Relaxed structures from a DFT study of a regular Hf-O bond near the interface of amorphous HfO2 on amorphous InGaZnO4

They can include metastable forms and reference structures, such as a clean host or a free molecule. Learned potentials proposed many of the starting structures, and made any amorphous part.

A reaction's end (Ga20H2Hf40In20O160Zn20), relaxed in r2SCAN:
262
Lattice="11 0 0 0 11 0 0 0 26.3517" pbc="T T T"
O 7.908 1.037 0.054
O 6.068 8.422 0.09
In 1.724 9.339 0.211
O 5.175 0.112 0.5
O 4.354 5.758 0.46
Ga 0.887 4.357 0.708
O 3.432 8.296 0.702
In 9.546 2.199 0.876
O 10.417 5.639 0.924
Zn 5.242 2.053 0.994
O 0.207 8.002 1.101
O 7.641 9.781 1.547
Zn 6.989 7.509 1.576
O 7.192 5.439 1.669
In 4.839 9.586 1.841
In 9.708 9.584 1.85
O 0.748 10.319 1.843
In 1.892 1.057 1.92
O 0.747 2.851 1.972
O 1.85 5.368 1.999
Zn 7.277 0.613 2.053
O 3.668 2.167 2.205
Ga 8.997 5.533 2.242
In 3.625 6.628 2.246
O 6.636 2.441 2.349
O 8.792 7.473 2.317
Ga 0.629 6.771 2.439
O 9.258 0.89 2.645
O 9.23 3.686 2.638
O 5.374 7.763 2.782
Zn 2.954 3.792 2.887
Zn 6.187 4.232 2.854
O 3.2 10.453 2.861
O 1.952 7.829 3.132
O 5.856 10.88 3.396
O 4.519 4.886 3.464
Ga 1.593 9.621 3.572
Zn 4.236 0.952 3.72
O 10.462 5.947 3.655
Zn 8.144 2.47 3.83
In 0.108 3.863 3.783
O 10.344 9.316 3.923
O 1.224 0.64 4.097
O 7.669 5.997 4.523
In 9.133 7.62 4.513
In 10.19 0.405 4.585
O 1.999 3.997 4.583
In 5.799 7.196 4.75
Ga 6.845 10.39 4.836
O 3.674 6.822 4.925
O 6.781 3.262 5.04
O 7.301 8.664 4.995
O 8.174 0.682 5.235
O 10.194 2.654 5.19
O 3.739 1.742 5.399
O 2.045 9.434 5.438
In 3.659 4.802 5.541
Ga 7.264 4.814 5.873
In 2.018 0.636 6.085
Zn 5.432 2.167 6.064
Ga 2.99 8.006 6.107
O 5.971 0.094 6.319
O 5.64 5.609 6.31
O 9.914 7.536 6.476
O 10.954 10.762 6.491
O 4.75 8.471 6.691
Zn 0.393 8.816 6.744
Ga 10.628 3.062 6.935
Ga 7.733 0.983 7.082
O 0.072 4.776 7.409
O 8.329 4.902 7.383
O 1.82 7.427 7.388
Ga 4.869 10.142 7.452
O 0.995 1.936 7.61
O 3.281 4.467 7.56
Ga 9.756 6.099 7.565
O 6.456 2.244 7.707
Zn 5.555 6.971 7.713
O 3.134 10.726 7.698
O 9.188 2.179 7.768
Zn 1.747 5.599 8.065
O 8.452 10.613 8.091
In 10.401 0.404 8.434
O 7.175 7.282 8.701
O 0.59 9.542 8.821
In 7.778 3.475 8.91
O 5.733 10.399 9.028
Zn 2.033 2.285 9.158
Ga 4.202 4.528 9.237
O 4.482 6.439 9.216
Ga 2.37 10.007 9.25
O 10.205 6.657 9.319
In 7.543 9.201 9.263
Zn 5.486 1.359 9.439
O 3.941 2.671 9.554
O 6.086 4.487 9.979
Ga 10.867 8.309 10.008
O 3.613 8.897 10.008
O 2.377 5.375 10.075
O 2.173 0.481 10.282
O 7.145 1.969 10.278
O 10.099 0.913 10.413
Ga 3.125 7.118 10.498
O 8.98 3.957 10.603
In 6.283 6.599 10.553
O 9.283 9.038 10.615
Ga 9.598 5.682 10.787
O 1.333 2.763 10.939
O 1.341 7.856 11.024
O 6.479 8.786 11.105
Ga 4.875 9.802 11.148
O 5.043 0.631 11.318
In 8.292 0.647 11.322
Zn 0.67 0.683 11.543
In 3.415 1.873 11.575
Ga 1.695 4.421 11.631
O 8.137 6.417 11.621
Zn 6.77 3.358 11.691
O 4.499 6.741 11.825
O 10.983 5.207 11.896
O 3.478 3.942 12.139
In 9.872 3.207 12.443
In 8.467 8.414 12.519
O 0.667 10.032 12.71
O 4.134 9.389 12.812
O 7.928 2.141 12.878
Ga 4.446 5.261 12.878
Ga 1.013 8.217 12.9
O 8.146 10.483 12.984
O 6.159 4.527 13.115
O 10.807 1.542 13.193
O 10.331 7.489 13.318
O 2.669 1.155 13.364
O 1.994 6.637 13.414
O 1.166 3.916 13.596
Zn 7.725 5.778 13.712
Zn 5.447 8.383 13.697
O 7.121 7.614 13.847
Zn 2.72 10.272 13.786
Zn 10.311 10.702 13.9
O 9.375 4.58 13.956
Hf 0.19 5.696 14.127
Hf 1.412 2.169 14.549
Hf 7.416 0.96 14.582
O 4.278 5.547 14.713
O 1.717 8.718 14.787
O 5.639 2.233 15.01
Hf 2.951 7.101 15.297
O 8.978 10.877 15.317
Hf 5.658 4.202 15.384
O 4.638 8.304 15.498
O 0.685 0.325 15.552
O 7.361 5.105 15.608
O 8.355 2.308 15.74
H 3.826 9.668 15.707
O 6.057 10.754 15.656
O 10.944 2.832 15.848
O 1.618 5.619 15.817
O 3.281 10.501 15.824
O 10.17 5.944 15.911
O 2.873 2.538 15.999
Hf 9.179 4.211 16.203
Hf 4.564 1.071 16.409
Hf 9.972 1.149 16.548
Hf 1.168 9.644 16.727
O 7.582 7.745 16.915
Hf 6.053 9.035 16.968
O 10.73 8.182 17.125
O 2.353 7.792 17.157
O 5.436 4.4 17.32
Hf 0.551 6.349 17.458
Hf 1.803 3.362 17.625
O 10.864 4.267 17.739
O 10.335 10.53 17.745
H 3.334 0.918 17.814
O 5.732 1.576 17.913
O 8.287 4.57 17.987
O 5.163 7.473 17.99
Hf 6.763 6.088 18.132
Hf 9 8.635 18.176
O 7.537 10.055 18.224
O 9.306 1.898 18.303
O 4.928 10.015 18.411
O 2.08 10.098 18.38
O 1.022 1.789 18.502
O 2.034 5.3 18.559
O 3.3 2.979 18.855
Hf 3.512 8.496 18.993
Hf 5.248 3.274 19.103
O 10.514 6.184 19.345
O 8.09 7.153 19.303
Hf 9.725 3.688 19.358
Hf 9.888 0.36 19.634
Hf 2.64 0.821 19.564
Hf 6.3 0.269 19.657
O 5.795 5.353 19.705
O 1.674 7.77 19.742
O 10.038 9.108 19.905
O 6.94 2.391 20.034
O 4.597 1.224 20.306
Hf 1.315 5.794 20.384
O 8.17 0.017 20.631
O 3.032 9.927 20.592
O 0.662 0.194 20.65
O 0.411 4.004 20.656
O 8.605 4.678 20.681
O 4.282 7.635 20.677
O 9.819 2.081 20.753
Hf 9.214 6.604 20.999
Hf 0.854 9.133 21.035
O 4.91 3.707 21.098
O 2.372 2.101 21.304
O 6.01 9.991 21.402
Hf 7.147 3.56 21.673
Hf 4.697 5.805 21.658
Hf 0.485 2.211 21.833
O 0.148 7.043 21.763
O 7.925 7.883 21.859
O 2.554 5.897 21.956
Hf 4.203 9.238 22.234
O 6.546 5.379 22.335
Hf 7.927 9.828 22.307
Hf 4.122 2.268 22.368
O 10.099 9.614 22.519
O 2.121 8.674 22.596
O 4.042 0.207 22.857
O 6.13 2.284 22.941
O 9.006 5.821 22.968
O 5.083 7.437 23.114
O 8.537 3.076 23.152
O 4.097 4.297 23.253
O 0.692 0.807 23.447
O 0.363 3.367 23.49
Hf 1.533 6.96 23.452
Hf 7.275 6.822 23.631
O 8.557 0.233 23.907
O 7.306 8.857 24.08
O 3.279 2.097 24.334
Hf 9.694 4.387 24.274
Hf 10.406 10.449 24.333
O 6.137 0.291 24.609
Hf 7.357 1.978 24.554
O 0.103 6.012 24.611
O 3.928 9.273 24.554
O 2.946 6.351 24.701
O 0.615 8.636 24.849
Hf 4.138 0.229 24.905
O 5.888 5.873 24.909
Hf 1.216 2.069 25.01
Hf 4.023 4.362 25.205
O 8.441 6.415 25.371
Hf 4.552 7.429 25.361
O 8.299 3.573 25.617
O 5.601 3.101 25.747
Hf 7.283 10.029 25.802
O 10.79 0.836 25.889
O 10.767 3.381 25.904
Hf 10.163 7.283 25.853
O 9.318 9.296 25.875
O 2.281 3.69 26.02
O 2.378 0.399 26.134
Zn 6.918 4.839 26.205

A reaction's end (Ga20H2Hf40In20O160Zn20), relaxed in r2SCAN:
262
Lattice="11 0 0 0 11 0 0 0 26.3517" pbc="T T T"
O 7.902 1.026 0.069
O 6.083 8.376 0.113
In 1.758 9.29 0.253
O 4.433 5.688 0.436
O 5.214 0.069 0.466
Ga 0.904 4.334 0.719
O 3.475 8.246 0.671
In 9.553 2.159 0.889
O 10.395 5.578 0.877
Zn 5.259 2.008 0.997
O 0.237 7.943 1.129
O 7.644 9.767 1.541
Zn 7 7.483 1.602
O 7.204 5.413 1.695
In 4.869 9.557 1.824
In 1.901 1.037 1.896
In 9.717 9.556 1.855
O 0.768 10.284 1.851
O 0.789 2.848 1.993
O 1.87 5.37 1.985
Zn 7.29 0.591 2.069
O 3.678 2.149 2.189
Ga 9.022 5.503 2.227
In 3.671 6.588 2.196
O 8.809 7.447 2.302
O 6.639 2.417 2.365
Ga 0.685 6.769 2.492
O 9.28 0.85 2.639
O 9.245 3.655 2.642
O 5.383 7.74 2.79
O 3.222 10.444 2.825
Zn 2.964 3.762 2.905
Zn 6.202 4.207 2.909
O 2.016 7.831 3.138
O 5.86 10.857 3.399
O 4.516 4.883 3.47
O 10.479 5.927 3.642
Ga 1.637 9.621 3.575
Zn 4.247 0.936 3.706
In 0.117 3.842 3.79
Zn 8.154 2.457 3.852
O 10.341 9.295 3.924
O 1.232 0.633 4.083
O 7.671 6.003 4.54
In 9.13 7.611 4.511
In 10.194 0.384 4.581
O 2.004 4.007 4.589
In 5.802 7.203 4.766
Ga 6.842 10.394 4.855
O 6.773 3.292 5.024
O 3.691 6.841 4.962
O 7.303 8.668 4.997
O 8.167 0.703 5.223
O 10.191 2.647 5.192
O 3.742 1.747 5.374
O 2.074 9.457 5.436
In 3.652 4.827 5.553
Ga 7.263 4.826 5.895
In 2.019 0.654 6.077
Zn 5.421 2.191 6.056
Ga 3.004 8.034 6.129
O 5.968 0.113 6.333
O 5.64 5.617 6.332
O 9.919 7.537 6.466
O 10.959 10.759 6.479
O 4.753 8.506 6.728
Zn 0.39 8.818 6.756
Ga 10.619 3.079 6.936
Ga 7.714 1.012 7.081
O 0.062 4.791 7.418
O 8.327 4.921 7.401
O 1.815 7.456 7.39
Ga 4.861 10.18 7.484
O 0.988 1.95 7.588
O 3.266 4.518 7.573
Ga 9.753 6.125 7.581
O 6.441 2.289 7.697
Zn 5.549 6.991 7.726
O 3.127 10.773 7.706
O 9.172 2.197 7.755
O 8.429 10.614 8.047
Zn 1.726 5.637 8.079
In 10.378 0.405 8.407
O 7.18 7.308 8.689
O 0.576 9.556 8.817
In 7.785 3.495 8.924
O 5.716 10.464 9.067
Zn 1.992 2.31 9.157
Ga 2.344 10.045 9.247
Ga 4.178 4.571 9.252
O 4.484 6.474 9.251
O 10.233 6.7 9.322
In 7.534 9.232 9.267
Zn 5.46 1.45 9.456
O 3.896 2.728 9.572
O 6.07 4.509 10.015
O 3.61 8.944 9.976
O 2.362 5.443 10.091
Ga 10.872 8.362 10.057
O 2.118 0.51 10.283
O 7.152 1.99 10.264
O 10.092 0.933 10.362
In 6.291 6.631 10.55
Ga 3.115 7.187 10.521
O 8.99 3.998 10.605
O 9.25 9.058 10.593
Ga 9.583 5.73 10.772
O 1.293 2.813 10.921
O 1.359 7.936 11.069
O 6.436 8.799 11.083
Ga 4.887 9.906 11.07
O 4.993 0.738 11.317
In 8.335 0.723 11.35
Zn 0.618 0.629 11.561
In 3.321 1.905 11.596
Ga 1.631 4.469 11.602
O 8.139 6.478 11.61
Zn 6.737 3.384 11.691
O 10.958 5.298 11.91
O 4.495 6.795 11.872
O 3.384 3.98 12.194
In 9.831 3.285 12.492
In 8.537 8.479 12.533
O 0.24 9.962 12.57
O 4.182 9.483 12.748
O 7.876 2.214 12.876
Ga 4.388 5.29 12.887
Ga 1.004 8.342 12.962
O 7.971 10.527 12.956
O 10.658 1.521 13.123
O 6.138 4.595 13.13
O 2.474 1.082 13.307
O 10.335 7.527 13.399
Zn 5.465 8.296 13.441
O 1.966 6.741 13.452
O 0.977 3.893 13.595
Zn 7.702 5.859 13.729
O 7.174 7.671 13.841
Zn 10.177 10.719 13.935
O 9.247 4.663 13.989
Zn 3.128 10.388 14.029
Hf 0.167 5.754 14.141
Hf 7.272 0.954 14.548
Hf 1.247 2.116 14.527
O 4.199 5.517 14.726
O 5.53 2.242 14.819
O 1.829 8.928 14.771
O 4.706 8.209 15.249
Hf 5.623 4.213 15.29
Hf 2.956 7.181 15.273
O 8.808 10.83 15.331
O 0.509 0.301 15.532
O 10.665 2.722 15.737
O 8.137 2.316 15.763
O 1.592 5.685 15.758
O 5.965 10.885 15.779
O 2.632 2.633 15.912
O 7.197 5.237 15.865
O 10.134 5.97 15.927
O 3.249 10.994 15.948
Hf 9.157 4.194 16.165
H 3.637 10.183 16.424
Hf 9.774 1.095 16.55
Hf 4.626 1.499 16.544
Hf 5.811 9.02 16.8
Hf 1.142 9.713 16.759
O 7.557 8.05 16.953
O 5.041 3.647 17.067
O 2.258 7.776 17.133
O 10.729 8.223 17.121
H 3.94 9.225 17.12
Hf 0.58 6.367 17.412
O 10.995 4.245 17.572
Hf 1.891 3.35 17.666
O 5.156 7.293 17.835
O 10.477 10.593 17.82
O 8.428 4.596 17.965
Hf 6.919 6.151 18.021
O 5.878 1.364 18.078
Hf 9.041 8.769 18.181
O 9.336 1.98 18.31
O 2.226 10.268 18.311
O 3.46 2.143 18.352
O 2.188 5.176 18.572
O 8.044 10.468 18.578
O 5.345 9.767 18.748
O 1.008 2.035 18.829
Hf 3.594 8.497 18.925
Hf 5.281 3.135 19.169
O 8.167 7.17 19.217
Hf 9.939 3.758 19.281
O 10.634 6.062 19.297
O 5.916 5.092 19.36
Hf 9.715 0.441 19.668
Hf 2.576 0.788 19.737
O 1.702 7.782 19.705
Hf 6.365 0.183 19.823
O 10.02 8.902 19.991
O 6.909 2.455 20.191
O 4.618 1.245 20.428
Hf 1.439 5.802 20.382
O 8.709 4.738 20.517
O 0.558 0.136 20.635
O 4.318 7.517 20.607
O 3.058 9.887 20.587
O 9.732 2.214 20.783
O 4.224 3.823 20.783
O 0.496 4.053 20.751
Hf 9.304 6.64 20.915
O 8.189 0.124 20.969
Hf 0.822 9.097 21.054
O 2.322 1.98 21.419
O 6.05 9.894 21.538
Hf 4.67 5.706 21.598
Hf 7.615 3.516 21.726
O 0.193 6.998 21.756
Hf 0.434 2.261 21.882
O 7.972 7.79 21.872
O 2.577 5.916 22.019
O 6.548 5.208 22.164
Hf 4.222 9.187 22.24
Hf 4.179 2.313 22.327
Hf 7.965 9.736 22.433
O 2.12 8.666 22.608
O 10.131 9.514 22.602
O 4.043 0.189 22.842
O 6.209 2.425 22.89
O 8.972 5.574 22.855
O 5.108 7.344 23.082
O 4.186 4.276 23.214
O 8.756 2.864 23.287
O 0.635 0.811 23.46
O 0.453 3.397 23.535
Hf 7.277 6.681 23.54
Hf 1.561 6.951 23.477
O 8.553 0.075 24.041
O 7.291 8.706 24.136
O 3.311 2.103 24.31
Hf 9.718 4.398 24.369
Hf 10.447 10.404 24.392
O 4.008 9.228 24.504
O 6.152 0.282 24.565
Hf 7.339 1.973 24.587
O 0.116 6.008 24.604
O 2.981 6.318 24.721
Hf 4.153 0.206 24.863
O 5.925 5.791 24.86
O 0.647 8.608 24.901
Hf 1.239 2.047 25.009
Hf 4.037 4.319 25.179
O 8.517 6.31 25.25
Hf 4.624 7.39 25.311
O 8.274 3.574 25.646
O 5.608 3.045 25.735
Hf 7.296 9.998 25.794
O 10.83 0.797 25.939
O 10.782 3.324 25.93
Hf 10.172 7.253 25.876
O 9.332 9.233 25.926
O 2.294 3.673 26.02
O 2.409 0.354 26.108
Zn 6.874 4.805 26.25

A reaction's end (Ga20H2Hf40In20O160Zn20), relaxed in r2SCAN:
262
Lattice="11 0 0 0 11 0 0 0 26.3517" pbc="T T T"
O 7.921 1.024 0.026
O 6.109 8.36 0.061
In 1.748 9.278 0.271
O 5.192 0.056 0.463
O 4.39 5.716 0.467
Ga 0.845 4.324 0.732
O 3.481 8.258 0.699
In 9.552 2.152 0.937
O 10.335 5.549 0.855
Zn 5.265 1.999 1.041
O 0.258 7.913 1.101
O 7.607 9.784 1.519
Zn 6.993 7.49 1.605
O 7.189 5.417 1.688
O 0.747 10.275 1.828
In 4.856 9.577 1.87
In 9.695 9.581 1.866
In 1.873 1.031 1.951
O 0.712 2.818 1.969
O 1.84 5.363 1.966
Zn 7.306 0.597 2.106
O 3.66 2.139 2.184
O 8.828 7.472 2.221
O 6.683 2.421 2.331
Ga 8.994 5.506 2.251
In 3.651 6.594 2.293
Ga 0.675 6.765 2.493
O 9.303 0.777 2.602
O 9.224 3.645 2.652
O 5.393 7.755 2.779
O 3.193 10.436 2.844
Zn 2.962 3.753 2.91
Zn 6.222 4.198 2.948
O 1.996 7.833 3.135
O 4.509 4.873 3.427
O 5.841 10.878 3.392
O 10.451 5.936 3.622
Ga 1.585 9.613 3.596
Zn 4.216 0.931 3.739
In 0.106 3.845 3.806
Zn 8.158 2.489 3.92
O 10.38 9.288 3.911
O 1.213 0.631 4.075
O 7.685 6.026 4.485
In 9.149 7.626 4.511
In 10.182 0.384 4.598
O 1.996 4.031 4.569
In 5.812 7.257 4.777
O 3.686 6.828 4.911
O 7.336 8.709 4.947
Ga 6.836 10.427 4.851
O 6.725 3.346 4.987
O 8.151 0.754 5.19
O 10.163 2.643 5.188
O 3.708 1.768 5.375
O 2.053 9.443 5.44
In 3.689 4.803 5.539
Ga 7.272 4.864 5.865
In 2.004 0.663 6.09
Zn 5.378 2.234 6.08
Ga 3.005 8.014 6.103
O 5.96 0.146 6.314
O 5.66 5.67 6.31
O 9.94 7.559 6.457
O 10.958 10.777 6.48
O 4.769 8.517 6.655
Zn 0.411 8.835 6.757
Ga 10.608 3.085 6.937
Ga 7.713 1.043 7.073
O 0.077 4.802 7.364
O 8.324 4.948 7.376
O 1.846 7.454 7.403
Ga 9.766 6.125 7.546
Ga 4.869 10.182 7.452
O 0.975 1.96 7.607
O 3.286 4.479 7.56
O 6.433 2.308 7.692
Zn 5.583 7.036 7.707
O 3.135 10.767 7.695
O 9.161 2.223 7.769
Zn 1.748 5.613 8.026
O 8.444 10.628 8.004
In 10.375 0.433 8.422
O 7.184 7.365 8.712
O 0.596 9.579 8.814
In 7.756 3.538 8.912
O 5.711 10.446 9.045
Zn 2.016 2.327 9.149
Ga 4.201 4.572 9.226
O 4.475 6.497 9.19
Ga 2.372 10.06 9.242
O 10.227 6.678 9.299
In 7.556 9.29 9.292
Zn 5.466 1.403 9.432
O 3.923 2.716 9.576
O 6.051 4.545 10.034
Ga 10.871 8.332 9.976
O 3.604 8.955 10.034
O 2.383 5.411 10.069
O 2.164 0.522 10.293
O 7.114 2.038 10.275
O 10.053 0.928 10.404
In 6.27 6.669 10.525
Ga 3.123 7.166 10.454
O 9.005 4.007 10.582
O 9.305 9.046 10.638
Ga 9.597 5.732 10.764
O 1.291 2.803 10.934
O 1.338 7.875 11.018
O 6.478 8.833 11.155
Ga 4.874 9.859 11.158
In 8.22 0.636 11.293
O 5.05 0.687 11.354
Zn 0.626 0.689 11.505
In 3.398 1.916 11.565
Ga 1.66 4.461 11.581
O 8.128 6.454 11.613
Zn 6.682 3.347 11.696
O 4.479 6.803 11.817
O 10.973 5.288 11.92
O 3.41 3.988 12.213
In 9.801 3.243 12.413
In 8.46 8.448 12.517
Ga 4.409 5.329 12.848
Ga 0.996 8.273 12.847
O 4.144 9.444 12.848
O 0.693 10.078 12.767
O 7.896 2.173 12.879
O 8.205 10.513 13.046
O 10.72 1.546 13.136
O 6.119 4.542 13.163
O 2.584 1.203 13.32
O 10.338 7.557 13.358
O 1.976 6.766 13.505
O 1.087 3.974 13.625
Zn 7.659 5.824 13.566
Zn 5.469 8.44 13.693
Zn 2.719 10.345 13.773
O 9.242 4.702 13.942
O 7.119 7.628 13.871
Zn 10.228 10.712 13.885
Hf 0.218 5.771 14.106
Hf 1.265 2.159 14.462
Hf 7.414 0.969 14.579
O 4.298 5.661 14.697
O 5.612 2.233 14.832
O 1.812 8.857 14.894
Hf 5.564 4.207 15.306
Hf 3.021 7.23 15.33
O 8.959 10.923 15.399
O 4.695 8.434 15.548
O 0.619 0.354 15.569
O 10.694 2.873 15.656
H 3.907 9.948 15.748
O 6.062 10.877 15.749
O 8.211 2.351 15.814
O 2.714 2.472 15.885
O 7.146 5.162 15.932
O 1.796 5.656 15.907
O 10.29 5.948 15.924
O 3.353 10.759 15.867
Hf 9.163 4.237 16.037
Hf 4.602 1.373 16.372
Hf 9.926 1.225 16.601
Hf 1.237 9.74 16.727
O 7.699 7.944 16.827
O 4.73 3.591 16.999
Hf 6.091 9.125 16.994
O 10.851 8.217 17.145
O 2.47 7.891 17.233
Hf 2.094 3.514 17.509
Hf 0.68 6.374 17.477
O 0.191 4.262 17.672
O 10.341 10.569 17.815
H 1.327 1.055 17.945
O 8.619 4.66 17.908
Hf 7.057 6.122 17.949
O 5.332 7.399 17.945
O 5.69 1.353 18.041
O 0.807 1.882 17.99
Hf 9.098 8.743 18.11
O 7.595 10.125 18.337
O 2.16 10.554 18.27
O 9.248 1.916 18.385
O 2.315 5.321 18.62
O 4.98 9.85 18.611
O 3.218 2.332 18.676
Hf 3.675 8.28 19.026
Hf 5.202 3.109 19.128
O 6.041 4.902 19.057
Hf 9.959 3.723 19.24
O 8.263 7.162 19.196
O 10.665 6.069 19.343
Hf 9.82 0.377 19.699
O 1.671 7.796 19.711
Hf 6.327 0.166 19.759
Hf 2.752 0.655 19.897
O 10.023 9.097 19.938
O 6.861 2.358 20.151
Hf 1.452 5.79 20.404
O 4.643 1.175 20.497
O 8.733 4.655 20.521
O 0.687 0.176 20.601
O 0.599 3.955 20.609
O 4.255 7.272 20.62
O 3.132 9.763 20.589
O 8.164 0.04 20.774
O 9.848 2.138 20.767
O 4.404 3.838 20.884
Hf 9.29 6.568 20.941
Hf 0.8 9.076 21.074
O 2.367 1.998 21.428
O 6.022 9.857 21.455
Hf 7.502 3.498 21.677
O 0.159 7.04 21.753
O 7.973 7.787 21.835
Hf 0.477 2.262 21.918
Hf 4.568 5.66 21.872
O 2.463 5.84 22.121
O 6.534 5.232 22.155
Hf 4.216 9.209 22.343
Hf 4.18 2.303 22.406
Hf 7.965 9.725 22.365
O 10.133 9.557 22.538
O 2.126 8.657 22.608
O 8.97 5.62 22.849
O 4.042 0.169 22.867
O 6.186 2.41 22.894
O 5.093 7.38 23.128
O 8.716 2.899 23.199
O 4.125 4.234 23.332
O 0.647 0.805 23.454
O 0.438 3.416 23.53
Hf 1.504 6.973 23.548
Hf 7.272 6.708 23.561
O 8.546 0.111 23.949
O 7.309 8.744 24.073
O 3.279 2.052 24.327
Hf 9.691 4.391 24.353
Hf 10.416 10.407 24.389
O 3.972 9.236 24.541
O 6.134 0.288 24.564
Hf 7.364 1.952 24.568
O 0.062 6.012 24.621
O 2.942 6.345 24.743
Hf 4.134 0.209 24.935
O 5.894 5.798 24.865
O 0.614 8.609 24.888
Hf 1.219 2.019 25.041
O 8.468 6.315 25.242
Hf 4.011 4.323 25.312
Hf 4.596 7.391 25.388
O 8.232 3.581 25.576
O 5.566 3.044 25.767
Hf 7.276 10.006 25.794
O 10.8 0.768 25.904
O 10.738 3.3 25.909
Hf 10.121 7.253 25.911
O 9.303 9.242 25.893
O 2.254 3.653 26.044
O 2.379 0.36 26.124
Zn 6.875 4.811 26.25
